Relaxed crystal structures

LaCoBe2 (R-3m), relaxed in r2SCAN+rVV10:
{"group": "R-3m", "cell": {"a": 3.766, "c": 15.362}, "sites": [["La", "3a", 0, 0, 0], ["Co", "3b", 0, 0, 0.5], ["Be", "6c", 0, 0, 0.1876]]}

LaCoBe2 (R-3m), relaxed in PBEsol:
{"group": "R-3m", "cell": {"a": 3.746, "c": 15.187}, "sites": [["La", "3a", 0, 0, 0], ["Co", "3b", 0, 0, 0.5], ["Be", "6c", 0, 0, 0.1884]]}

LaCoBe2 (Cmmm), relaxed in r2SCAN+rVV10:
{"group": "Cmmm", "cell": {"a": 4.095, "b": 7.434, "c": 4.483}, "sites": [["La", "2a", 0, 0, 0], ["Co", "2c", 0.5, 0, 0.5], ["Be", "4f", 0.25, 0.25, 0.5]]}

LaTcB2 (Amm2), relaxed in r2SCAN+rVV10:
{"group": "Amm2", "cell": {"a": 4.017, "b": 5.031, "c": 6.55}, "sites": [["La", "2a", 0, 0, 0], ["Tc", "2b", 0.5, 0, 0.588], ["B", "4e", 0.5, 0.1707, 0.2824]]}

LaFeBeB (Pc), relaxed in r2SCAN+rVV10:
{"group": "Pc", "cell": {"a": 5.606, "b": 3.906, "c": 5.983, "beta": 113.43}, "sites": [["La", "2a", 0, 0.2368, 0], ["Fe", "2a", 0.472, 0.1864, 0.5018], ["Be", "2a", 0.5578, 0.3209, 0.1821], ["B", "2a", 0.4382, 0.3156, 0.8315]]}

LaFeBeB (Pc), no spin, relaxed in r2SCAN+rVV10:
{"group": "Pc", "cell": {"a": 5.622, "b": 3.898, "c": 5.796, "beta": 115.96}, "sites": [["La", "2a", 0, 0.2275, 0], ["Fe", "2a", 0.4647, 0.1772, 0.4881], ["Be", "2a", 0.5565, 0.3288, 0.1771], ["B", "2a", 0.4309, 0.3119, 0.8149]]}

LaCoBe2 (R3m), relaxed in r2SCAN+rVV10:
{"group": "R3m", "cell": {"a": 3.831, "c": 14.9}, "sites": [["La", "3a", 0, 0, 0], ["Co", "3a", 0, 0, 0.1826], ["Be", "3a", 0, 0, 0.5043], ["Be", "3a", 0, 0, 0.8151]]}

LiLa2Rh (Fm-3m), relaxed in r2SCAN+rVV10:
{"group": "Fm-3m", "cell": {"a": 7.293}, "sites": [["La", "8c", 0.25, 0.25, 0.25], ["Li", "4b", 0.5, 0.5, 0.5], ["Rh", "4a", 0, 0, 0]]}

La2SiTe (R-3m), relaxed in r2SCAN+rVV10:
{"group": "R-3m", "cell": {"a": 4.473, "c": 22.455}, "sites": [["La", "6c", 0, 0, 0.2587], ["Si", "3a", 0, 0, 0], ["Te", "3b", 0, 0, 0.5]]}
